Relaxed structures from a DFT study of cyclo[C(C(C)(CH2))CCHC(CH2)CHCH] adsorbed on Ru(10-15)

They can include metastable forms and reference structures, such as a clean host or a free molecule. Learned potentials proposed many of the starting structures, and made any amorphous part.

A slab (C10H7Ru100), relaxed in rev-vdW-DF2 with the first 50 atoms held:
117
Lattice="14.2115 0 0 -6.4626 11.9131 0 0 0 25" pbc="T T F"
Ru 7.378 0.919 6
Ru 6.086 3.301 6
Ru 4.793 5.684 6
Ru 3.501 8.067 6
Ru 2.208 10.449 6
Ru 0.273 0.148 6.134
Ru -1.02 2.53 6.134
Ru -2.312 4.913 6.134
Ru -3.605 7.296 6.134
Ru -4.897 9.678 6.134
Ru 4.793 1.058 6.803
Ru 3.501 3.441 6.803
Ru 2.208 5.824 6.803
Ru 0.916 8.206 6.803
Ru -0.377 10.589 6.803
Ru 11.899 0.287 6.937
Ru 10.607 2.67 6.937
Ru 9.314 5.053 6.937
Ru 8.022 7.435 6.937
Ru 6.729 9.818 6.937
Ru 2.208 1.198 7.607
Ru 0.916 3.581 7.607
Ru -0.377 5.963 7.607
Ru -1.669 8.346 7.607
Ru -2.962 10.729 7.607
Ru 9.314 0.427 7.741
Ru 8.022 2.81 7.741
Ru 6.729 5.192 7.741
Ru 5.437 7.575 7.741
Ru 4.144 9.957 7.741
Ru -0.377 1.338 8.411
Ru -1.669 3.72 8.411
Ru -2.962 6.103 8.411
Ru -4.254 8.485 8.411
Ru -5.547 10.868 8.411
Ru 6.729 0.567 8.544
Ru 5.437 2.949 8.544
Ru 4.144 5.332 8.544
Ru 2.852 7.714 8.544
Ru 1.559 10.097 8.544
Ru 11.25 1.477 9.214
Ru 9.957 3.86 9.214
Ru 8.665 6.242 9.214
Ru 7.372 8.625 9.214
Ru 6.08 11.008 9.214
Ru 4.144 0.706 9.348
Ru 2.852 3.089 9.348
Ru 1.559 5.471 9.348
Ru 0.267 7.854 9.348
Ru -1.026 10.237 9.348
Ru 8.646 1.612 9.998
Ru 7.379 4.003 10.019
Ru 6.085 6.381 10.007
Ru 4.797 8.787 10.02
Ru 3.495 11.131 10.029
Ru 1.577 0.847 10.114
Ru 0.273 3.232 10.114
Ru -1.015 5.614 10.12
Ru -2.307 7.997 10.125
Ru -3.599 10.37 10.114
Ru 6.078 1.766 10.799
Ru 4.778 4.146 10.8
Ru 3.496 6.523 10.81
Ru 2.192 8.903 10.806
Ru 0.897 11.284 10.806
Ru 13.183 0.984 10.954
Ru 11.9 3.366 10.95
Ru 10.595 5.722 10.957
Ru 9.293 8.125 10.952
Ru 8.013 10.506 10.952
Ru 3.48 1.89 11.638
Ru 2.185 4.28 11.635
Ru -0.399 9.03 11.64
Ru -1.697 11.411 11.644
Ru 10.628 1.09 11.664
Ru 8.004 5.879 11.737
Ru 0.888 6.655 11.654
Ru 6.729 8.245 11.705
Ru 9.287 3.558 11.763
Ru 5.427 10.645 11.846
Ru 0.935 2.048 12.326
Ru -0.389 4.413 12.337
Ru -3.006 9.147 12.347
Ru -4.265 11.554 12.332
Ru -1.713 6.774 12.358
Ru 6.634 3.647 12.484
Ru 5.385 6 12.476
Ru 4.107 8.366 12.494
Ru 7.889 1.207 12.583
Ru 2.779 10.782 12.58
C 9.565 2.102 13.123
Ru 10.007 6.952 13.104
Ru 8.712 9.358 13.128
Ru 7.561 11.784 13.136
Ru 5.453 1.438 13.242
Ru 12.603 2.167 13.16
Ru 4.172 3.815 13.239
Ru 11.381 4.566 13.16
Ru 2.884 6.191 13.244
Ru 1.585 8.567 13.243
Ru 0.281 10.937 13.249
C 4.4 11.436 13.751
C 5.245 10.273 14.005
C 10.531 2.078 14.208
H 4.715 9.311 14.274
C 11.271 0.818 14.389
C 6.567 10.365 14.661
H 6.89 8.226 14.809
C 7.416 9.189 14.837
C 10.755 3.348 14.899
C 12.502 0.855 15.136
H 9.822 3.906 15.08
C 6.91 11.631 15.236
H 8.115 9.259 15.686
H 12.699 1.689 15.814
H 11.422 3.355 15.768
H 7.765 11.691 15.915

A slab (C10H7Ru100), relaxed in rev-vdW-DF2 with the first 50 atoms held:
117
Lattice="14.2115 0 0 -6.4626 11.9131 0 0 0 25" pbc="T T F"
Ru 7.378 0.919 6
Ru 6.086 3.301 6
Ru 4.793 5.684 6
Ru 3.501 8.067 6
Ru 2.208 10.449 6
Ru 0.273 0.148 6.134
Ru -1.02 2.53 6.134
Ru -2.312 4.913 6.134
Ru -3.605 7.296 6.134
Ru -4.897 9.678 6.134
Ru 4.793 1.058 6.803
Ru 3.501 3.441 6.803
Ru 2.208 5.824 6.803
Ru 0.916 8.206 6.803
Ru -0.377 10.589 6.803
Ru 11.899 0.287 6.937
Ru 10.607 2.67 6.937
Ru 9.314 5.053 6.937
Ru 8.022 7.435 6.937
Ru 6.729 9.818 6.937
Ru 2.208 1.198 7.607
Ru 0.916 3.581 7.607
Ru -0.377 5.963 7.607
Ru -1.669 8.346 7.607
Ru -2.962 10.729 7.607
Ru 9.314 0.427 7.741
Ru 8.022 2.81 7.741
Ru 6.729 5.192 7.741
Ru 5.437 7.575 7.741
Ru 4.144 9.957 7.741
Ru -0.377 1.338 8.411
Ru -1.669 3.72 8.411
Ru -2.962 6.103 8.411
Ru -4.254 8.485 8.411
Ru -5.547 10.868 8.411
Ru 6.729 0.567 8.544
Ru 5.437 2.949 8.544
Ru 4.144 5.332 8.544
Ru 2.852 7.714 8.544
Ru 1.559 10.097 8.544
Ru 11.25 1.477 9.214
Ru 9.957 3.86 9.214
Ru 8.665 6.242 9.214
Ru 7.372 8.625 9.214
Ru 6.08 11.008 9.214
Ru 4.144 0.706 9.348
Ru 2.852 3.089 9.348
Ru 1.559 5.471 9.348
Ru 0.267 7.854 9.348
Ru -1.026 10.237 9.348
Ru 8.659 1.612 10.002
Ru 7.371 4.006 10.016
Ru 6.085 6.388 10.011
Ru 4.795 8.759 10.01
Ru 3.487 11.164 10.029
Ru 1.571 0.848 10.115
Ru 0.272 3.243 10.114
Ru -1.024 5.611 10.123
Ru -2.31 8.002 10.121
Ru -3.598 10.377 10.117
Ru 6.09 1.758 10.807
Ru 4.775 4.143 10.799
Ru 3.492 6.525 10.795
Ru 2.191 8.898 10.802
Ru 0.914 11.293 10.808
Ru 13.205 0.982 10.928
Ru 9.286 8.117 10.945
Ru 8.014 10.503 10.949
Ru 11.901 3.366 10.954
Ru 10.588 5.737 10.965
Ru 3.478 1.891 11.635
Ru 2.187 4.275 11.633
Ru 0.88 6.654 11.641
Ru -0.406 9.034 11.644
Ru -1.694 11.416 11.641
Ru 9.273 3.583 11.728
Ru 7.998 5.89 11.732
Ru 6.712 8.258 11.727
Ru 5.434 10.617 11.686
Ru 10.595 1.062 11.878
Ru 0.932 2.066 12.318
Ru -0.398 4.421 12.346
Ru -3.018 9.166 12.345
Ru -4.26 11.546 12.327
Ru -1.72 6.79 12.352
Ru 6.633 3.648 12.483
Ru 5.382 6.007 12.477
Ru 4.073 8.348 12.472
Ru 2.748 10.725 12.502
Ru 7.917 1.246 12.614
Ru 12.658 2.215 13.147
Ru 10.007 6.996 13.108
Ru 7.532 11.78 13.128
Ru 5.454 1.434 13.242
C 9.543 2.294 13.214
Ru 4.173 3.817 13.24
Ru 11.317 4.63 13.161
Ru 2.885 6.187 13.235
Ru 1.583 8.556 13.24
Ru 8.709 9.388 13.166
Ru 0.281 10.957 13.242
C 11.252 0.478 13.756
H 5.034 10.184 13.862
C 5.523 11.176 14.03
C 10.396 2.669 14.354
C 11.339 1.6 14.678
C 6.662 11.188 14.942
C 10.307 3.967 14.967
H 9.312 4.421 14.997
H 6.958 9.053 15.013
C 7.524 9.999 15.013
C 13.483 0.574 15.437
C 12.582 1.7 15.401
H 8.295 10.038 15.794
H 10.917 4.143 15.86
H 0.194 0.674 16.012
H 12.8 2.566 16.029
